Relaxed point defects in In3AlAs4 (P-43m)

Each is one defect in a periodic cell, named by the atoms that it adds and removes. Nearby atoms may have rearranged, and its site needn't be the most stable one. Unless it was free, the lattice is the bulk crystal's, which may come from another functional.

Ag in place of one In atom (AgAl6As24In17, charge -2), relaxed in r2SCAN+rVV10:
48
Lattice="-5.9717 -5.9717 5.9717 -5.9717 5.9717 5.9717 -5.9717 0 -11.9433" pbc="T T T"
In -8.907 0.011 -8.891
As -10.51 -1.429 -7.384
As -7.311 1.454 -7.444
Al -6.035 -0.01 -5.969
In -8.904 2.914 -6.012
In -9.009 -3.057 -5.933
As -4.545 1.417 -4.553
As -10.6 -4.519 -4.499
As -13.297 -1.455 -4.52
As -7.442 -1.45 -4.522
As -10.508 1.431 -4.544
As -13.364 4.547 -4.548
Ag -11.938 -2.965 -2.986
In -6.004 -2.979 -2.962
In -14.872 -0.031 -3.038
In -2.985 0.009 -2.987
In -11.94 2.979 -2.985
In -9.006 -0.03 -2.936
As -10.584 -1.451 -1.452
As -16.44 -1.447 -1.448
As -4.546 -1.423 -1.42
As -13.372 1.431 -1.427
As -7.387 1.433 -1.436
As -10.519 4.55 -1.423
In -9.007 -2.935 -0.033
Al -17.851 -0.012 -0.001
Al -11.907 -0.001 -0.01
Al -5.962 0.019 0.021
In -8.96 2.984 -0.012
As -13.372 -1.431 1.413
As -7.399 -1.431 1.434
As -4.493 1.424 1.432
As -7.396 4.546 1.42
As -10.52 1.456 1.453
In -14.974 0.011 2.918
In -11.941 -2.977 2.966
In -5.969 -2.979 3.006
In -8.954 0.012 2.988
In -5.934 2.994 2.962
As -10.512 -1.428 4.541
As -13.417 1.423 4.541
As -7.388 1.458 4.52
As -7.395 -4.557 4.552
In -8.904 -2.937 6.002
Al -11.951 0.019 5.955
Al -6.004 -0.002 5.984
In -8.953 2.986 5.981
As -10.521 1.432 7.408

Ag in place of one In atom (AgAl6As24In17), relaxed in r2SCAN+rVV10:
48
Lattice="-5.9717 -5.9717 5.9717 -5.9717 5.9717 5.9717 -5.9717 0 -11.9433" pbc="T T T"
In -8.85 0.026 -8.956
As -7.245 1.418 -7.385
In -9.07 -3.005 -5.951
In -8.864 2.967 -5.99
Al -5.997 -0.062 -5.897
As -13.201 -1.397 -4.574
As -10.487 1.458 -4.562
As -10.691 -4.544 -4.546
As -7.484 -1.467 -4.508
As -4.577 1.421 -4.51
Ag -11.974 -2.979 -2.987
In -14.847 -0.036 -3.021
In -9.059 -0.043 -2.956
In -2.992 0.002 -2.989
In -11.952 2.98 -2.985
In -6.02 -2.993 -2.946
In -6.001 2.99 -2.95
As -16.418 -1.465 -1.463
As -10.716 -1.406 -1.408
As -4.56 -1.425 -1.43
As -7.437 1.394 -1.422
As -13.419 1.461 -1.408
As -10.538 4.519 -1.391
In -9.072 -2.967 -0.028
Al -5.968 0.002 0.01
In -8.958 2.97 0.01
Al -12.01 0.064 0.065
As -7.434 -1.435 1.401
As -4.487 1.428 1.417
As -7.401 4.54 1.426
As -13.408 -1.394 1.487
As -10.531 1.454 1.465
In -5.959 -2.981 2.948
In -5.934 2.984 2.94
In -15.055 0.031 2.982
In -8.964 -0.003 2.985
As -7.378 -4.554 4.509
As -4.529 -1.396 4.489
As -7.399 1.458 4.5
As -10.503 -1.431 4.567
As -13.444 1.431 4.552
Al -5.929 0.069 5.904
Al -5.955 5.912 5.903
In -8.864 -2.972 5.989
Al -11.968 0.002 5.963
In -8.976 2.972 5.955
As -10.5 1.398 7.388
As -7.393 4.518 7.362

Ag in place of one In atom (AgAl6As24In17, charge +2, atomic moments summing to 1.1 μB), relaxed in r2SCAN+rVV10:
48
Lattice="-5.9717 -5.9717 5.9717 -5.9717 5.9717 5.9717 -5.9717 0 -11.9433" pbc="T T T"
In -8.869 0.035 -8.992
As -7.291 1.45 -7.391
In -9.005 -2.982 -5.985
Al -11.873 0.041 -6.016
In -8.903 2.991 -5.964
Al -5.947 -0.03 -5.92
As -13.229 -1.442 -4.556
As -10.627 -4.516 -4.549
As -7.44 -1.446 -4.537
As -10.483 1.441 -4.541
As -4.562 1.442 -4.507
Ag -11.935 -2.986 -2.982
In -5.984 -2.989 -2.968
In -14.879 -0.04 -2.998
In -8.998 -0.038 -2.973
In -2.985 -0.004 -2.987
In -11.938 2.986 -2.987
In -5.994 2.99 -2.945
As -16.446 -1.443 -1.431
As -10.657 -1.436 -1.412
As -4.545 -1.423 -1.432
As -13.395 1.445 -1.432
As -7.425 1.399 -1.418
As -10.523 4.528 -1.401
In -9.005 -3.001 -0.004
Al -12.01 0.048 0.049
Al -5.962 -0.001 0
In -8.944 2.974 0.015
As -7.412 -1.425 1.407
As -10.516 1.435 1.441
As -4.518 1.432 1.423
As -7.394 4.543 1.437
As -13.401 -1.393 1.482
In -5.939 -2.988 2.941
In -15.013 0.037 3.02
In -8.955 -0.008 2.985
In -5.952 2.981 2.969
As -7.377 -4.529 4.507
As -4.512 -1.397 4.491
As -7.389 1.43 4.533
As -10.501 -1.421 4.566
As -13.391 1.434 4.551
Al -5.997 5.94 5.921
In -8.909 -3.001 5.97
Al -11.954 -0.004 5.977
In -8.968 2.97 5.95
As -10.483 1.394 7.386
As -7.39 4.523 7.373

Ag in place of one In atom (AgAl6As24In17, charge +4), relaxed in r2SCAN+rVV10:
48
Lattice="-5.9717 -5.9717 5.9717 -5.9717 5.9717 5.9717 -5.9717 0 -11.9433" pbc="T T T"
In -8.87 0.069 -9.01
As -7.318 1.496 -7.382
As -10.508 4.536 -7.381
In -8.976 -2.963 -6.015
Al -11.86 0.015 -6.012
Al -5.922 0 -5.928
In -8.94 3.013 -5.931
As -10.634 -4.47 -4.572
As -13.242 -1.494 -4.563
As -7.424 -1.432 -4.56
As -10.494 1.419 -4.518
As -4.562 1.471 -4.5
Ag -11.918 -2.98 -2.971
In -5.966 -2.974 -2.972
In -14.899 -0.068 -2.989
In -8.97 -0.051 -2.969
In -2.992 -0.012 -2.993
In -11.94 2.986 -2.988
In -6.013 3.002 -2.943
As -13.394 1.431 -1.456
As -10.659 -1.463 -1.385
As -4.535 -1.414 -1.423
As -7.422 1.391 -1.408
As -10.527 4.549 -1.416
Al -0.068 -0.014 -0.055
In -8.964 -2.996 0.025
Al -5.948 0.004 0.002
In -8.942 2.989 0.006
Al -12.024 0.06 0.054
As -7.393 -1.4 1.417
As -10.513 1.446 1.421
As -4.536 1.444 1.427
As -7.396 4.55 1.442
As -13.419 -1.373 1.488
In -5.924 -2.994 2.927
In -8.962 -0.001 2.978
In -15.021 0.087 3.036
In -5.976 2.971 2.981
As -7.387 -4.499 4.499
As -4.503 -1.39 4.476
As -10.517 -1.399 4.557
As -7.39 1.419 4.567
As -13.375 1.451 4.552
In -8.961 -3.006 5.94
Al -11.963 0 5.978
In -8.974 2.968 5.96
As -10.478 1.373 7.384
As -7.394 4.536 7.385

Ag in place of one In atom (AgAl6As24In17, charge -1, atomic moments summing to 0.6 μB), relaxed in r2SCAN+rVV10:
48
Lattice="-5.9717 -5.9717 5.9717 -5.9717 5.9717 5.9717 -5.9717 0 -11.9433" pbc="T T T"
In -8.863 0.015 -8.929
As -7.265 1.429 -7.412
In -9.031 -3.034 -5.95
In -8.867 2.938 -6.003
Al -6.004 -0.044 -5.934
As -13.234 -1.422 -4.552
As -10.485 1.444 -4.559
As -10.632 -4.54 -4.534
As -7.455 -1.465 -4.518
As -4.55 1.413 -4.533
Ag -11.943 -2.981 -2.992
In -6.003 -2.99 -2.959
In -14.847 -0.035 -3.03
In -9.022 -0.038 -2.953
In -2.977 -0.001 -2.99
In -11.933 2.975 -2.988
In -5.971 2.988 -2.978
As -16.413 -1.463 -1.461
As -10.64 -1.427 -1.432
As -4.543 -1.43 -1.429
As -13.383 1.444 -1.42
As -7.402 1.408 -1.433
As -10.517 4.53 -1.41
In -9.032 -2.958 -0.037
Al -17.861 -0.043 -0.042
Al -11.947 0.032 0.028
Al -5.954 0.006 0.011
In -8.947 2.974 -0.004
As -13.375 -1.415 1.449
As -7.409 -1.438 1.411
As -4.479 1.42 1.422
As -7.387 4.539 1.42
As -10.513 1.453 1.459
In -15.004 0.016 2.947
In -5.922 2.986 2.948
In -5.955 -2.984 2.971
In -8.949 -0.001 2.984
As -7.374 -4.56 4.527
As -4.523 -1.414 4.516
As -13.42 1.422 4.542
As -7.383 1.456 4.504
As -10.493 -1.435 4.556
Al -5.952 0.035 5.936
In -8.868 -2.96 5.997
Al -11.949 0.007 5.957
In -8.954 2.976 5.964
As -10.498 1.411 7.395
As -7.379 4.527 7.374

Ag in place of one In atom (AgAl6As24In17, charge +1, atomic moments summing to 1.7 μB), relaxed in r2SCAN+rVV10:
48
Lattice="-5.9717 -5.9717 5.9717 -5.9717 5.9717 5.9717 -5.9717 0 -11.9433" pbc="T T T"
In -8.924 0.022 -8.987
As -7.364 1.454 -7.415
In -8.987 -2.986 -5.98
Al -11.915 0.005 -5.981
Al -5.964 0.001 -5.958
In -8.947 2.988 -5.97
As -7.428 -1.43 -4.55
As -10.577 -4.51 -4.526
As -13.312 -1.466 -4.537
As -10.51 1.431 -4.538
As -4.562 1.441 -4.521
Ag -11.953 -2.987 -2.98
In -5.988 -2.985 -2.986
In -14.912 -0.029 -2.993
In -8.988 -0.027 -2.982
In -2.996 -0.005 -2.988
In -11.951 2.991 -2.989
In -5.997 2.99 -2.964
As -10.592 -1.458 -1.433
As -16.482 -1.424 -1.419
As -4.554 -1.428 -1.433
As -13.393 1.434 -1.437
As -7.429 1.413 -1.428
As -10.528 4.535 -1.413
In -8.986 -3.002 -0.006
Al -11.99 0.01 0.011
Al -5.98 0.001 -0.006
Al -0.034 0.004 -0.014
In -8.962 2.978 0.009
As -7.418 -1.427 1.413
As -10.526 1.423 1.428
As -4.551 1.43 1.425
As -7.407 4.541 1.435
As -13.405 -1.408 1.455
In -5.963 -2.985 2.957
In -14.983 0.025 3.013
In -8.965 -0.004 2.983
In -5.973 2.986 2.986
As -7.403 -4.528 4.517
As -4.532 -1.412 4.516
As -13.381 1.43 4.547
As -7.402 1.419 4.543
As -10.517 -1.424 4.554
In -8.95 -2.999 5.971
Al -11.956 -0.002 5.978
In -8.971 2.975 5.956
As -10.503 1.409 7.395
As -7.408 4.531 7.382

Ag in place of one In atom (AgAl6As24In17, charge +3, atomic moments summing to 0.6 μB), loosely relaxed in r2SCAN+rVV10:
48
Lattice="-5.9717 -5.9717 5.9717 -5.9717 5.9717 5.9717 -5.9717 0 -11.9433" pbc="T T T"
As -7.303 1.417 -7.441
In -9.036 -2.967 -5.953
Al -11.879 0.055 -6
In -8.877 3.003 -5.993
Al -5.925 -0.032 -5.942
As -10.641 -4.547 -4.496
As -13.244 -1.421 -4.508
As -7.441 -1.425 -4.545
As -10.475 1.462 -4.55
As -4.558 1.458 -4.528
Ag -11.93 -2.976 -2.97
In -5.985 -2.973 -2.979
In -14.912 0.004 -2.986
In -8.967 0.008 -2.981
In -2.986 0.012 -2.99
In -11.943 2.987 -2.983
In -5.975 2.993 -2.947
As -16.45 -1.432 -1.423
As -10.667 -1.397 -1.444
As -4.547 -1.404 -1.442
As -7.411 1.419 -1.409
As -13.419 1.472 -1.414
As -10.508 4.515 -1.403
In -9.004 -2.989 -0.038
Al -5.964 0.005 -0.005
Al -12.012 0.08 0.044
In -8.926 2.98 0.038
As -7.425 -1.41 1.392
As -10.512 1.446 1.445
As -4.536 1.43 1.432
As -7.387 4.563 1.45
As -13.373 -1.399 1.465
In -5.97 -2.985 2.93
In -2.937 -0.002 2.934
In -14.977 0.008 3.027
In -8.964 -0.013 2.987
In -5.957 2.988 2.983
As -7.381 -4.518 4.528
As -4.549 -1.406 4.51
As -13.381 1.438 4.541
As -7.395 1.427 4.535
As -10.495 -1.421 4.581
In -8.983 2.971 5.928
Al -6.009 5.934 5.936
In -8.909 -2.999 6.003
Al -11.954 0.005 5.978
As -10.5 1.413 7.379
As -7.406 4.508 7.369
